Relaxed structures: Be3Ti on amorphous HfO2

The learned potential PET-MAD made the oxide and the electrode by melting and quenching. DFT then relaxed the atoms toward forces of 0.1 eV/Å.

A periodic stack of oxide and electrode (Be86Hf42O84Ti29), relaxed in r2SCAN:
241
Lattice="10.5 0 0 0 10.5 0 0 0 26.1265" pbc="T T T"
Hf 6.089 4.221 0.077
Hf 1.201 1.163 0.291
Hf 2.419 5.444 0.288
O 10.029 2.46 0.521
Hf 4.863 0.358 0.556
Hf 8.075 1.428 0.567
O 8.153 5.315 0.763
O 5.991 2.195 0.865
O 1.501 7.308 0.915
O 9.408 10.376 0.919
O 3.042 1.462 1.039
O 9.342 7.689 1.027
O 1.475 9.777 1.025
O 0.554 4.653 1.312
O 6.855 10.451 1.605
O 7.029 7.427 1.802
O 4.371 9.166 1.954
O 5.991 4.592 2.128
O 8.097 2.703 2.245
O 2.94 5.673 2.233
Hf 8.349 9.082 2.163
Hf 2.497 8.589 2.276
O 0.901 1.488 2.418
O 4.694 1.111 2.734
Hf 10.043 2.989 2.653
Hf 7.573 5.699 2.704
Hf 6.097 2.657 2.993
Hf 1.2 5.634 3.104
Hf 2.829 1.825 3.202
O 9.51 4.916 3.395
O 2.353 10.252 3.504
O 1.508 3.651 3.633
O 9.755 9.223 3.559
Hf 5.617 9.991 3.588
O 1.597 7.55 3.84
O 7.315 9.087 3.957
O 4.344 3.167 4.098
O 9.523 1.597 4.175
Hf 0.493 0.188 4.29
O 6.676 1.187 4.292
O 8.042 6.696 4.419
O 7.077 3.83 4.59
O 1.799 1.645 5.107
O 4.79 9.174 5.098
O 0.891 5.51 5.296
O 5.25 5.96 5.366
Hf 9.087 5.389 5.534
Hf 8.641 8.69 5.473
Hf 7.982 2.048 5.67
Hf 5.172 4.057 5.738
O 9.787 3.428 5.754
Hf 1.465 3.504 5.805
O 0.319 9.373 5.793
Hf 1.197 7.546 5.964
O 8.313 0.08 6.3
O 9.703 7.11 6.336
Hf 5.152 7.67 6.291
O 3.12 7.493 6.388
O 6.053 2.391 6.635
O 3.291 3.751 6.644
O 7.155 7.989 6.699
Be 9.673 3.408 7.343
Be 8.462 0.261 7.849
Be 3.034 7.873 7.902
Be 7.813 4.292 8.102
Be 2.963 3.412 8.21
Be 7.31 7.648 8.201
Ti 5.775 2.609 8.473
Be 0.964 4.197 8.492
Ti 0.549 1.577 8.551
Be 8.504 2.284 8.714
Be 4.134 9.742 8.665
Be 1.165 7.539 8.832
Be 1.891 9.602 8.838
Be 6.183 5.441 8.919
Be 4.956 7.597 9.068
Be 6.209 9.533 9.073
Be 10.331 9.454 9.152
Be 3.08 1.494 9.371
Be 9.61 4.009 9.354
Be 8.186 9.287 9.383
Ti 2.989 5.769 9.637
Be 9.465 7.565 9.55
Be 7.12 0.953 9.801
Be 0.305 5.813 9.847
Be 8.4 5.662 9.904
Be 3.077 8.253 9.913
Be 9.159 0.48 10.031
Be 4.997 0.753 9.982
Be 3.19 10.198 10.409
Be 9.854 2.353 10.475
Ti 1.774 3.302 10.628
Ti 7.291 3.555 10.627
Ti 6.938 7.448 10.617
Be 4.979 9.179 10.739
Be 4.402 3.122 10.791
Be 5.344 5.255 10.948
Ti 0.956 0.342 10.958
Be 9.313 9.042 11.095
Ti 1.046 7.905 11.171
Be 4.223 7.251 11.325
Be 7.383 9.957 11.327
Be 1.512 5.49 11.575
Be 9.319 6.927 11.558
Be 3.232 1.32 11.67
Ti 9.719 4.398 11.906
Be 8.494 1.631 12.014
Be 3.533 4.851 12.059
Ti 5.837 1.3 12.299
Be 0.168 2.19 12.338
Ti 7.481 5.698 12.566
Be 5.704 8.499 12.616
Ti 3.126 9.371 12.602
Be 5.55 3.958 12.739
Be 8.009 8.381 12.66
Be 5.14 6.223 12.899
Be 0.316 6.284 13.021
Be 2.638 6.704 13.049
Be 3.699 2.852 13.111
Be 7.646 3.284 13.314
Ti 9.875 10.328 13.278
Be 1.739 1.368 13.388
Be 0.958 8.454 13.528
Be 7.036 9.965 13.645
Ti 1.487 4.161 13.657
Be 3.723 0.853 13.915
Be 9.482 7.567 13.916
Be 7.916 1.295 14.148
Be 5.042 9.697 14.347
Be 4.226 7.625 14.359
Ti 10.017 2.505 14.648
Ti 6.807 7.435 14.591
Be 6.482 4.788 14.719
Ti 3.994 4.984 14.655
Ti 9.173 5.119 14.678
Ti 5.565 2.285 14.794
Be 8.449 9.111 14.975
Ti 1.14 6.725 15.234
Ti 2.481 9.374 15.307
Be 0.935 0.708 15.353
Be -0.001 9.113 15.397
Be 7.769 3.01 15.533
Be 9.3 0.341 15.64
Ti 2.716 2.522 15.69
Be 4.3 0.361 15.915
Be 0.628 4.309 16.017
Be 9.06 7.242 16.045
Be 5.427 6.395 16.176
Be 3.375 7.033 16.22
Ti 6.76 0.087 16.307
Be 2.48 5.049 16.448
Be 4.938 8.599 16.357
Be 5.247 4.016 16.586
Be 9.241 3.695 16.808
Be 0.538 2.433 16.963
Be 6.987 7.675 16.989
Be 4.71 1.888 17.212
Ti 7.325 5.211 17.203
Be 0.567 8.177 17.151
Be 2.776 0.56 17.33
Be 8.762 1.631 17.254
Be 6.79 2.621 17.337
Ti 8.743 9.227 17.575
Ti 0.464 0.165 17.749
Be 3.516 3.752 17.652
Be 1.872 6.552 17.684
Ti 10.096 5.828 17.776
Be 4.709 10.361 17.865
Ti 2.927 8.678 17.965
Be 1.533 4.321 18.137
Ti 4.21 5.922 18.307
Be 2.256 2.325 18.53
Be 6.065 8.914 18.485
Be 7 0.826 18.605
Be 5.287 3.442 18.647
Be 10.258 3.117 18.71
O 7.456 5.233 19.192
O 8.848 8.849 19.554
O 9.875 6.43 19.716
Hf 0.498 8.2 19.687
Hf 7.724 7.143 19.762
O 0.375 10.414 19.799
Hf 7.602 3.343 19.863
O 2.934 2.161 20.002
O 6.054 8.267 19.977
O 2.57 8.579 20.013
Hf 2.441 0.242 20.133
O 7.366 1.13 20.148
O 9.59 3.291 20.108
O 4.334 6.022 20.138
O 5.436 3.288 20.213
Hf 0.23 4.85 20.83
O 4.282 10.234 20.877
Hf 3.364 3.994 21.024
Hf 9.106 10.418 20.964
Hf 5.371 1.333 21.121
O 2.036 5.618 21.131
Hf 4.392 7.981 21.163
O 7.933 6.553 21.708
O 1.27 3.283 21.758
O 0.006 8.769 21.781
O 7.523 3.844 21.978
O 1.769 0.451 22.179
O 8.119 9.277 22.248
O 9.367 1.331 22.349
O 4.128 2.378 22.265
O 10.449 5.972 22.483
O 5.082 6.497 22.593
O 2.851 7.81 22.622
O 6.561 1.048 22.656
O 5.192 9.059 22.845
Hf 9.242 7.611 23.048
Hf 0.682 1.994 23.087
O 3.216 4.512 23.066
Hf 6.735 5.61 23.123
Hf 1.895 6.047 23.259
Hf 7.819 2.501 23.538
Hf 1.839 9.379 23.467
O 7.019 7.586 23.849
Hf 6.884 9.765 23.778
O 9.764 3.188 23.98
O 5.966 3.758 24.059
Hf 3.925 2.878 24.238
O 0.679 7.812 24.211
Hf 4.64 7.816 24.382
O 8.623 5.848 24.465
O 1.961 2.266 24.701
O 0.622 0 24.765
O 7.786 0.806 24.819
O 3.231 9.288 24.85
O 4.737 1.187 24.91
O 1.004 5.095 24.932
O 3.167 6.532 24.932
O 8.84 8.659 24.861
O 5.904 6.109 25.401
O 7.853 3.253 25.537
O 5.888 9.086 25.546
Hf 9.713 4.41 25.646
Hf 7.639 7.182 25.853
O 4.001 4.084 25.97
Hf 0.151 8.688 26.027

A periodic stack of oxide and electrode (Be86Hf42O84Ti29), relaxed in r2SCAN:
241
Lattice="10.5 0 0 0 10.5 0 0 0 26.3078" pbc="T T T"
O 9.601 0.865 0
O 1.519 6.503 0.079
O 6.44 5.272 0.162
O 8.65 3.795 0.546
Hf 5.292 0.316 0.784
Hf 6.713 3.232 0.81
O 4.357 8.999 0.85
O 4.699 2.637 1.1
O 1.8 8.921 1.065
O 9.727 8.861 1.085
O 9.786 5.969 1.153
O 4.067 6.37 1.161
Hf 5.863 7.387 1.202
O 6.899 9.364 1.242
Hf 0.522 0.097 1.305
O 2.703 0.865 1.664
Hf 0.028 4.069 1.681
O 2.225 3.535 1.778
Hf 0.606 7.363 1.921
Hf 4.014 4.629 2.208
O 0.192 2.052 2.294
O 6.029 4.522 2.442
O 7.468 6.871 2.428
O 9.043 0.191 2.582
O 7.077 2.174 2.645
O 5.158 0.262 2.749
Hf 8.242 8.841 2.801
Hf 3.327 9.485 2.872
O 0.833 5.393 3.117
O 2.297 7.691 3.108
O 5.157 8.106 3.144
Hf 2.091 1.975 3.349
O 9.136 3.864 3.401
O 1.265 10.3 3.425
O 10.002 8.169 3.54
Hf 8.844 1.792 3.686
O 3.837 3.127 3.769
Hf 7.438 5.263 3.802
O 3.888 5.547 3.917
Hf 5.447 1.835 3.978
O 3.426 0.738 4.269
O 7.408 9.278 4.537
O 0.826 2.633 4.843
O 9.121 5.879 4.933
Hf 2.714 6.943 4.923
O 6.271 3.912 5.022
Hf 0.169 4.614 5.01
O 7.202 1.585 5.137
O 6.804 6.566 5.118
O 3.591 8.87 5.078
Hf 0.318 9.339 5.103
Hf 5.66 8.252 5.154
O 9.558 0.556 5.256
Hf 4.241 4.337 5.703
O 1.065 7.624 5.685
O 2.126 5.013 5.785
O 4.586 2.174 5.964
Be 6.994 2.916 6.056
O 4.41 6.562 6.102
O 5.609 10.162 6.24
Hf 3.603 0.251 6.28
Hf 7.858 10.4 6.439
O 1.464 0.046 6.461
Hf 8.419 6.892 6.574
O 9.328 8.805 6.592
Ti 0.207 1.743 6.674
O 6.859 8.217 6.95
Be 4.904 2.321 7.51
Be 8.577 2.749 7.498
Be 9.736 4.441 7.573
Be 4.251 6.364 7.61
Ti 1.74 4.867 7.774
Be 5.65 10.492 7.884
Be 1.772 0.13 8.165
Be 2.751 2.421 8.4
Be 4.176 4.239 8.388
Be 9.186 1.01 8.47
Be 6.888 1.788 8.549
Be 10.309 6.446 8.456
Ti 6.713 4.447 8.644
Be 3.857 0.639 8.713
Ti 6.151 7.897 8.702
Ti 9.742 8.934 8.67
Be 1.667 7.375 8.934
Be 3.459 9.026 8.855
Be 8.246 6.529 9.22
Ti 0.441 2.799 9.335
Be 7.555 10.261 9.313
Be 8.46 2.998 9.582
Be 9.655 4.874 9.6
Be 4.703 2.354 9.664
Be 0.392 0.415 9.809
Ti 3.791 6.403 9.895
Be 2.843 3.799 10.053
Be 1.205 5.608 10.1
Be 1.468 9.195 10.066
Be 7.875 8.405 10.376
Ti 5.343 9.917 10.385
Be 9.011 1.043 10.528
Be 5.049 4.346 10.591
Be 6.362 6.258 10.575
Be 9.823 7.01 10.684
Ti 2.895 0.867 10.956
Be 3.245 8.668 11.008
Ti 6.689 2.299 11.166
Be 0.215 4.251 11.358
Be 9.224 2.84 11.501
Ti 8.174 4.947 11.475
Be 1.451 7.446 11.479
Be 5.139 7.594 11.649
Ti 9.864 9.413 11.568
Be 1.759 2.947 11.689
Be 7.506 10.279 11.706
Be 0.413 1.401 11.802
Be 4.095 2.953 12.031
Ti 2.62 5.193 12.116
Be 5.199 0.821 12.412
Be 0.168 5.852 12.582
Be 9.003 1.15 12.666
Be 3.35 7.469 12.731
Be 4.27 9.362 12.696
Ti 7.419 7.648 12.778
Ti 5.723 5.216 12.945
Ti 1.722 9.7 12.989
Be 7.775 3.229 13.187
Be 9.926 7.678 13.289
Be 7.082 1.04 13.361
Be 2.184 1.845 13.393
Ti 10.213 3.591 13.657
Be 1.599 7.141 13.704
Be 8.53 5.539 13.829
Be 3.751 0.49 13.976
Be 5.223 7.611 13.969
Be 3.432 3.813 14.111
Be 5.752 10.017 14.15
Ti 5.486 2.457 14.343
Be 3.493 6.002 14.335
Ti 8.497 9.679 14.264
Be 0.063 1.023 14.424
Be 1.681 4.942 14.424
Be 8.527 1.855 14.622
Be 0.092 6.234 14.755
Be 6.727 6.33 15.137
Ti 3.352 8.75 15.13
Be 1.489 2.834 15.15
Be 8.744 7.305 15.211
Be 1.98 0.472 15.282
Ti 0.478 8.793 15.292
Be 5.227 4.699 15.426
Be 6.93 0.89 15.684
Be 3.403 2.031 15.667
Ti 7.446 3.829 15.676
Be 9.312 5.199 15.79
Be 1.98 6.607 15.842
Be 4.579 6.735 15.928
Be 4.827 0.404 15.965
Be 9.027 0.544 16.121
Be 9.968 2.609 16.114
Ti 6.358 8.703 16.18
Be 0.691 4.471 16.286
Ti 3.198 4.39 16.579
Be 8.947 8.82 16.709
Be 1.573 2.276 17.095
Be 7.964 6.207 17.146
Ti 5.479 2.624 17.203
Be 8.131 2.081 17.305
Be 2.013 8.457 17.253
Ti 0.39 0.005 17.362
Ti 0.071 6.747 17.457
Be 3.151 6.688 17.525
Be 4.309 8.326 17.52
Be 7.718 10.34 17.5
Be 9.327 4.301 17.576
Ti 3.031 0.298 17.685
Ti 5.566 5.576 17.857
Be 7.502 8.123 18.302
Be 7.443 3.864 18.393
Be 5.706 9.774 18.42
Be 9.225 2.702 19.131
O 0.136 6.643 19.399
O 3.145 0.863 19.473
Be 3.918 6.641 19.614
Hf 1.561 2.236 19.822
O 5.108 5.713 19.782
Hf 8.634 6.101 19.774
O 7.765 7.971 19.834
O 5.633 9.999 19.958
O 10.035 2.154 20.333
O 2.038 4.095 20.484
Hf 6.043 4.214 20.698
O 4.568 2.83 20.787
O 3.099 6.924 20.918
Hf 1.246 5.98 21.012
Hf 4.448 0.812 21.056
O 7.386 5.587 21.336
Hf 7.08 9.212 21.272
O 8.956 10.165 21.444
O 9.838 5.484 21.464
O 2.29 1.689 21.659
Hf 8.681 1.653 21.976
O 6.579 0.611 22.098
O 7.374 3.187 22.116
O 3.333 9.896 22.089
Hf 3.08 3.453 22.33
O 1.059 7.791 22.306
O 5.445 8.175 22.495
Hf 3.3 7.972 22.671
O 8.157 8.103 22.655
O 4.719 4.62 22.813
Hf 8.599 4.774 22.829
O 1.72 4.934 22.824
Hf 10.062 9.069 22.84
O 4.414 1.604 23.054
O 9.782 3.05 23.109
O 0.536 0.37 23.327
Hf 2.674 0.545 23.74
O 8.387 1.17 23.991
Hf 6.212 1.335 24.145
O 2.162 2.571 24.113
O 7.207 5.744 24.068
Hf 6.705 7.834 24.083
O 2.986 6.585 24.241
O 9.837 5.463 24.507
O 2.836 9.113 24.456
Hf 10.412 1.834 24.701
Hf 5.123 5.046 24.73
O 9.526 9.007 24.675
O 6.541 9.779 24.738
Hf 1.469 5.153 24.82
O 6.112 3.235 24.96
O 5.14 7.197 25.287
O 4.195 0.966 25.425
O 3.398 4.303 25.569
O 1.491 0.878 25.772
O 0.731 3.516 25.988
Hf 8.442 5.734 25.988
O 7.66 7.613 25.971
Hf 3.079 7.774 25.993
Hf 8.303 9.849 25.987
O 6.895 1.228 26.285
Hf 2.83 2.41 26.305

A periodic stack of oxide and electrode (Be86Hf42O84Ti29), relaxed in r2SCAN:
241
Lattice="10.5 0 0 0 10.5 0 0 0 26.2857" pbc="T T T"
O 2.864 4.385 0.019
O 4.442 9.232 0.047
O 5.309 3.676 0.057
Hf 0.859 0.236 0.214
O 0.221 8.841 0.256
O 9.081 0.392 0.478
Hf 4.557 5.553 0.623
O 8.972 7.099 0.65
Hf 7.481 3.641 0.653
O 2.702 7.223 0.657
O 7.064 8.93 0.686
O 6.827 5.48 0.917
O 5.151 1.309 1.167
Hf 0.6 7.1 1.184
Hf 3.563 2.755 1.253
O 9.613 3.274 1.679
O 2.217 9.827 1.668
O 5.192 7.149 1.793
Hf 7.253 7.277 1.841
O 1.668 3.309 1.939
Hf 3.802 8.598 1.98
O 0.473 0.896 2.151
O 7.217 2.607 2.311
O 4.249 4.502 2.336
Hf 9.013 1.348 2.36
O 0.075 5.718 2.642
O 7.491 0.143 2.859
O 0.594 8.102 3.038
O 4.764 10.014 2.962
Hf 5.776 1.377 3.135
O 8.54 8.072 3.176
O 3.869 2.196 3.325
Hf 0.353 3.814 3.443
Hf 1.149 9.95 3.412
O 3.221 8.039 3.946
O 7.242 5.815 3.997
O 9.132 2.546 4.13
Hf 4.018 4.054 4.314
Hf 9.86 6.871 4.267
O 9.8 10.479 4.292
O 6.161 8.335 4.45
O 2.224 5.021 4.499
Hf 7.81 9.506 4.518
O 2.579 10.458 4.689
O 6.037 2.935 4.758
O 6.11 0.317 4.915
O 0.996 2.44 4.932
Hf 7.806 4.12 4.905
O 9.718 4.931 4.883
Hf 4.448 9.545 4.948
O 4.664 5.736 5.164
Hf 2.777 6.717 5.553
O 0.797 7.422 5.627
O 8.434 7.727 5.662
Hf 6.294 6.77 5.759
Hf 9.773 1.448 5.873
Hf 2.493 1.529 6.008
O 3.635 3.195 6.196
O 8.118 0.103 6.308
O 4.456 7.997 6.272
O 4.302 0.484 6.535
O 8.186 2.68 6.504
Hf 6.341 1.571 6.579
O 7.128 5.072 6.553
O 0.874 0.563 6.728
Be 8.804 7.841 7.125
Be 0.594 7.615 7.235
Be 4.56 8.132 7.801
Be 8.01 10.113 7.845
Be 8.236 2.683 8.121
Ti 3.791 3.376 8.121
Be 6.868 4.736 8.097
Ti 1.378 5.425 8.437
Be 2.443 7.769 8.441
Ti 4.299 0.524 8.51
Ti 1.121 0.856 8.616
Be 3.885 6.128 8.704
Be 9.625 6.705 8.73
Be 9.727 8.944 8.689
Be 5.976 2.77 8.841
Be 9.093 4.69 8.832
Be 7.697 7.963 8.907
Be 5.844 6.906 9.085
Be 9.257 0.911 9.199
Be 7.051 1.066 9.249
Be 6.133 9.445 9.168
Be 10.123 2.924 9.329
Be 1.709 3.206 9.567
Be 0.675 7.703 9.69
Be 5.45 4.782 9.786
Be 4.25 8.287 9.822
Be 7.682 6.046 9.959
Be 3.094 4.802 10.135
Be 8.151 9.716 10.053
Be 2.932 1.556 10.27
Ti 2.245 9.624 10.345
Be 2.438 6.967 10.377
Ti 7.759 3.493 10.495
Be 9.153 7.84 10.536
Ti 0.225 5.157 10.656
Be 10.284 9.758 10.69
Be 4.606 10.139 10.914
Be 4.5 6.464 10.96
Be 6.689 0.142 11.215
Be 8.618 1.059 11.17
Ti 0.652 1.604 11.204
Ti 5.208 2.226 11.199
Ti 6.494 8.094 11.221
Be 2.57 3.321 11.659
Be 4.47 4.501 11.741
Be 6.403 5.521 11.781
Be 2.697 5.703 11.992
Be 8.336 6.555 12.07
Be 3.135 0.572 12.27
Be 9.664 3.299 12.341
Ti 0.613 7.391 12.292
Ti 3.566 8.339 12.538
Ti 8.582 9.461 12.672
Be 1.003 9.964 12.832
Be 5.413 10.365 12.869
Be 1.15 4.507 13.03
Ti 7.391 1.971 13.056
Be 9.796 5.372 13.075
Be 9.866 1.152 13.163
Be 7.96 4.494 13.205
Be 4.718 6.125 13.159
Be 5.837 4.022 13.28
Be 3.288 4.098 13.506
Ti 6.343 8.177 13.836
Ti 1.738 2.014 13.918
Be 2.609 6.206 14.011
Ti 4.687 1.887 14.162
Be 8.752 7.094 14.163
Be 10.251 8.579 14.213
Be 2.707 10.188 14.206
Be 6.65 5.83 14.517
Be 1.729 8.12 14.496
Be 6.665 0.057 14.661
Be 8.629 0.68 14.654
Be 0.381 6.24 14.673
Ti 9.757 3.168 14.823
Be 4.649 9.891 15.02
Be 7.01 3.87 15.062
Be 1.694 4.361 15.128
Be 8.431 9.125 15.334
Ti 0.354 0.052 15.517
Ti 4.368 4.907 15.504
Ti 4.401 7.513 15.54
Be 7.028 1.91 15.554
Be 8.707 5.439 15.681
Be 3.246 2.882 15.908
Be 3.071 0.782 16.098
Be 2.124 6.446 16.094
Be 7.552 7.271 16.134
Be 2.509 9.22 16.05
Be 5.507 2.969 16.389
Be 6.34 9.183 16.357
Be 5.393 0.785 16.463
Be 0.207 5.013 16.615
Ti 10.441 7.949 16.571
Ti 0.897 2.431 16.867
Ti 8.381 0.577 16.972
Ti 8.475 3.319 17.207
Be 2.317 4.509 17.195
Ti 6.358 5.234 17.278
Be 4.248 9.476 17.308
Be 3.84 6.126 17.612
Be 2.612 7.953 17.646
Be 1.948 10.069 17.834
Be 6.427 1.849 17.928
Be 5.727 7.681 17.889
Be 1.194 6.425 18.058
Ti 8.324 8.655 18.105
Be 10.303 0.046 18.312
Ti 4.149 3.453 18.339
Ti 9.063 6.108 18.299
Be 6.245 10.14 18.321
Be 4.386 0.854 18.413
Be 6.723 3.676 19.09
Be 8.028 1.083 19.237
O 1.133 10.449 19.217
O 0.454 6.198 19.476
O 3.776 1.702 19.632
Hf 1.634 4.5 19.727
O 8.848 7.709 19.857
Hf 0.448 8.418 19.917
O 3.624 4.416 20.022
Hf 5.234 5.595 20.324
O 1.058 2.693 20.422
O 6.282 3.44 20.55
O 7.764 1.047 20.743
O 4.696 7.483 20.665
Hf 2.117 0.971 20.77
Hf 5.658 1.398 20.881
O 9.321 4.289 20.975
Hf 7.955 9.46 20.967
O 2.12 9.325 21.407
O 5.952 9.936 21.396
Hf 9.021 6.39 21.47
O 9.945 9.658 21.533
O 6.965 5.65 21.575
Hf 4.201 9.019 21.686
O 1.706 4.844 21.846
O 0.259 7.328 21.755
O 3.812 0.74 22.017
Hf 7.639 3.728 22.151
O 7.668 7.862 22.27
Hf 0.295 3.401 22.387
O 4.482 5.543 22.443
O 1.397 1.573 22.64
O 6.339 2.185 22.702
O 9.077 2.47 23.069
Hf 0.578 8.811 23.141
O 9.223 5.197 23.166
Hf 6.138 6.636 23.325
Hf 2.795 5.177 23.497
O 4.765 8.331 23.463
O 3.675 3.196 23.799
O 2.097 7.129 23.79
O 6.689 4.542 23.881
Hf 2.897 1.286 24.038
O 1.155 3.946 24.169
O 9.865 7.676 24.306
Hf 5.553 2.922 24.391
O 2.215 9.789 24.448
O 10.06 10.196 24.414
O 4.812 0.942 24.644
Hf 8.875 1.345 24.727
O 7.492 10.212 24.694
O 7.394 7.068 24.843
Hf 9.054 5.892 25.018
O 4.49 6.293 24.978
Hf 3.386 8.074 25.009
O 0.141 1.931 25.556
O 7.109 2.042 25.625
O 8.975 3.964 25.642
Hf 8.749 8.871 25.636
Hf 5.966 0.038 26.067
O 2.525 1.605 26.097
O 0.394 5.686 26.059
Hf 0.794 3.727 26.28

A periodic stack of oxide and electrode (Be86Hf42O84Ti29), relaxed in r2SCAN:
241
Lattice="10.5 0 0 0 10.5 0 0 0 26.3078" pbc="T T T"
Hf 8.053 4.745 0.067
Hf 8.572 9.173 0.154
Hf 5.446 6.817 0.303
O 1.718 0.31 0.496
O 4.256 0.344 0.788
O 6.778 8.578 0.801
O 1.202 5.262 0.911
O 9.683 7.633 0.943
O 1.758 8.014 1.05
O 6.801 0.925 1.173
O 4.939 3.239 1.309
O 4.297 8.324 1.406
O 6.857 5.701 1.452
O 3.798 5.756 1.458
O 10.263 2.204 1.573
O 2.452 3.074 1.613
O 9.305 4.764 1.612
O 9.408 10.028 1.742
Hf 5.689 9.861 2.185
Hf 2.589 0.923 2.317
Hf 8.427 1.429 2.427
Hf 0.575 3.96 2.376
Hf 0.062 8.37 2.653
O 7.534 3.175 2.846
Hf 4.056 4.035 2.895
Hf 3.464 7.219 2.96
O 1.471 9.924 3.072
Hf 8.063 5.11 3.231
O 4.209 0.281 3.334
O 9.212 6.913 3.418
O 1.434 7.032 3.461
O 7.246 10.483 3.494
O 4.766 5.726 3.737
O 5.102 8.466 3.732
O 2.165 4.532 3.761
O 1.831 1.891 3.897
O 9.78 4.136 4.08
O 9.46 1.343 4.179
O 4.473 2.936 4.528
O 9.883 9.126 4.537
Hf 0.808 0.264 4.94
O 7.215 6.27 4.87
O 3.267 7.308 5.067
Hf 1.682 5.986 5.253
Hf 8.837 7.476 5.328
Hf 4.394 9.661 5.264
Hf 7.947 0.266 5.393
Hf 2.592 2.894 5.592
Hf 5.162 6.311 5.694
O 2.585 10.328 5.709
O 5.841 0.462 5.818
Hf 9.844 2.785 5.824
O 7.769 2.262 5.926
O 0.944 4.094 6.043
O 3.358 4.967 6.079
O 10.431 6.588 6.131
Hf 5.806 2.571 6.215
O 7.801 8.951 6.275
O 9.799 0.546 6.437
O 5.987 4.56 6.405
O 5.112 8.219 6.522
O 3.898 2.108 7.06
Be 1.146 3.898 7.624
Be 3.083 5.044 7.6
Be 7.87 8.625 7.779
Be 10.178 0.283 7.893
Be 6.115 4.758 7.944
Ti 10.462 6.242 8.121
Be 4.987 8.136 8.06
Be 2.868 2.603 8.217
Be 2.235 7.593 8.739
Be 2.066 10.15 8.709
Ti 4.845 1.241 8.771
Be 0.885 2.058 8.754
Be 6.606 6.765 8.783
Be 4.427 6.014 8.907
Be 0.27 8.756 8.902
Be 9.987 3.734 9.025
Be 6.76 2.959 9.111
Be 8.232 5.059 9.174
Be 4.434 3.823 9.298
Be 9.225 1.704 9.387
Be 8.805 10.059 9.4
Be 6.395 9.092 9.543
Ti 2.016 4.839 9.721
Be 3.945 9.306 9.748
Ti 8.651 7.537 9.798
Be 0.408 0.312 9.884
Be 7.192 1.039 10.132
Be 6.354 5.054 10.191
Be 5.223 7.346 10.271
Be 10.096 5.385 10.425
Ti 2.792 1.347 10.516
Be 0.866 7.16 10.453
Be 3.178 7.132 10.618
Be 1.971 9.171 10.819
Be 0.288 2.43 10.891
Be 4.294 5.206 10.908
Be 10.075 9.082 10.987
Be 7.603 9.68 11.133
Be 9.146 0.708 11.29
Ti 5.246 2.67 11.325
Ti 8.293 3.181 11.306
Be 5.397 10.467 11.292
Be 8.421 5.572 11.506
Be 2.344 3.599 11.831
Be 4.416 8.508 11.835
Ti 7.04 7.465 11.898
Be 0.668 0.079 12.127
Be 9.817 7.092 12.08
Be 7.26 0.923 12.358
Be 4.745 6.53 12.39
Be 1.418 1.977 12.627
Ti 6.461 4.727 12.699
Be 0.89 8.496 12.681
Be 3.972 4.407 12.766
Ti 0.013 4.472 12.758
Ti 2.224 6.226 12.774
Be 3.441 2.117 13.111
Ti 8.847 9.345 13.102
Ti 3.101 10.084 13.148
Be 5.308 1.078 13.171
Ti 9.602 1.693 13.639
Be 8.413 6.088 13.628
Be 6.845 2.605 13.838
Ti 5.95 9.282 13.807
Be 6.099 6.784 14.018
Be 3.986 7.649 13.987
Be 8.557 3.896 14.139
Be 10.184 7.534 14.227
Be 4.886 3.341 14.279
Be 0.53 9.977 14.303
Be 7.226 0.692 14.443
Ti 2.195 3.782 14.429
Be 4.515 5.506 14.364
Be 1.804 1.31 14.529
Be 7.773 7.729 14.749
Be 2.037 8.158 14.831
Be 0.872 5.756 14.895
Ti 4.404 1.052 15.338
Be 4.016 9.151 15.427
Be 2.918 6.234 15.505
Be 8.146 2.3 15.561
Ti 6.867 4.996 15.592
Ti 8.717 9.824 15.736
Be 2.111 10.186 15.804
Be 0.221 1.073 15.935
Be 5.834 2.856 16.242
Be 4.146 4.3 16.237
Ti 9.297 6.196 16.232
Be 0.493 8.575 16.167
Ti 10.239 3.494 16.307
Ti 5.115 7.089 16.362
Be 6.796 0.994 16.531
Be 1.928 4.652 16.649
Be 5.882 9.568 16.614
Ti 2.458 2.27 16.802
Be 7.402 7.832 16.79
Be 1.238 6.668 16.862
Be 8.882 1.373 17.37
Be 7.624 3.282 17.387
Ti 2.878 8.471 17.515
Be 0.198 10.187 17.459
Be 3.261 5.879 17.669
Ti 9.477 8.231 17.993
Be 7.498 10.179 17.954
Ti 4.909 1.465 18.161
Be 0.343 1.784 18.198
Ti 7.76 5.762 18.278
Be 3.214 3.87 18.523
Be 9.27 3.221 18.748
Ti 5.653 4.124 18.661
Be 6.757 8.281 18.709
Ti 0.817 4.735 18.765
Be 4.889 6.642 18.796
Be 9.135 0.053 19.059
Be 7.426 1.765 19.085
O 2.768 8.978 19.492
O 10.366 7.947 19.595
O 0.841 1.353 19.657
O 4.366 0.599 19.941
O 2.248 3.764 19.875
Hf 0.912 9.62 19.978
Hf 2.724 1.861 20.182
O 9.795 3.359 20.294
O 8.507 5.665 20.29
O 4.596 6.906 20.441
O 6.477 8.571 20.366
Hf 4.504 9.146 20.499
O 6.045 4.189 20.628
O 9.531 10.426 20.625
O 7.684 1.913 20.708
O 1.51 5.926 20.656
Hf 3.376 5.276 20.786
Hf 6.67 6.566 20.766
Hf 5.627 2.011 21.09
Hf 10.284 6.75 21.146
Hf 8.001 3.917 21.28
Hf 10.193 1.741 21.57
Hf 7.839 9.719 21.631
O 1.694 0.459 21.666
O 8.504 7.777 21.803
O 5.923 0.024 21.923
O 0.778 8.404 21.92
O 3.757 2.212 22.003
O 3.757 8.983 22.374
O 1.124 2.969 22.639
O 4.167 4.972 22.596
O 7.068 5.517 22.66
O 8.727 0.599 22.849
O 9.101 3.115 22.844
O 9.853 5.728 22.846
O 6.488 2.884 22.91
Hf 1.857 9.475 23.174
O 6.991 8.636 23.509
Hf 2.622 1.962 23.708
Hf 8.306 6.951 23.77
Hf 5.279 9.663 23.79
Hf 5.571 4.546 23.863
Hf 0.118 4.203 24.044
O 0.941 0.643 24.135
Hf 7.946 1.883 24.203
O 3.414 0.104 24.357
O 6.225 0.732 24.697
O 1.625 5.457 24.768
O 9.47 8.197 24.844
O 1.773 8.339 24.842
O 4.065 2.923 24.886
O 6.918 6.149 25.168
O 4.675 8.348 25.235
O 1.504 2.944 25.268
O 9.399 3.045 25.311
O 9.463 5.639 25.253
O 4.49 5.439 25.406
O 6.812 3.325 25.493
O 8.935 0.533 25.585
Hf 0.611 6.956 25.938
Hf 0.229 1.407 25.979
Hf 2.833 4.442 26.185
Hf 3.025 9.231 26.248
Hf 5.407 1.885 26.301
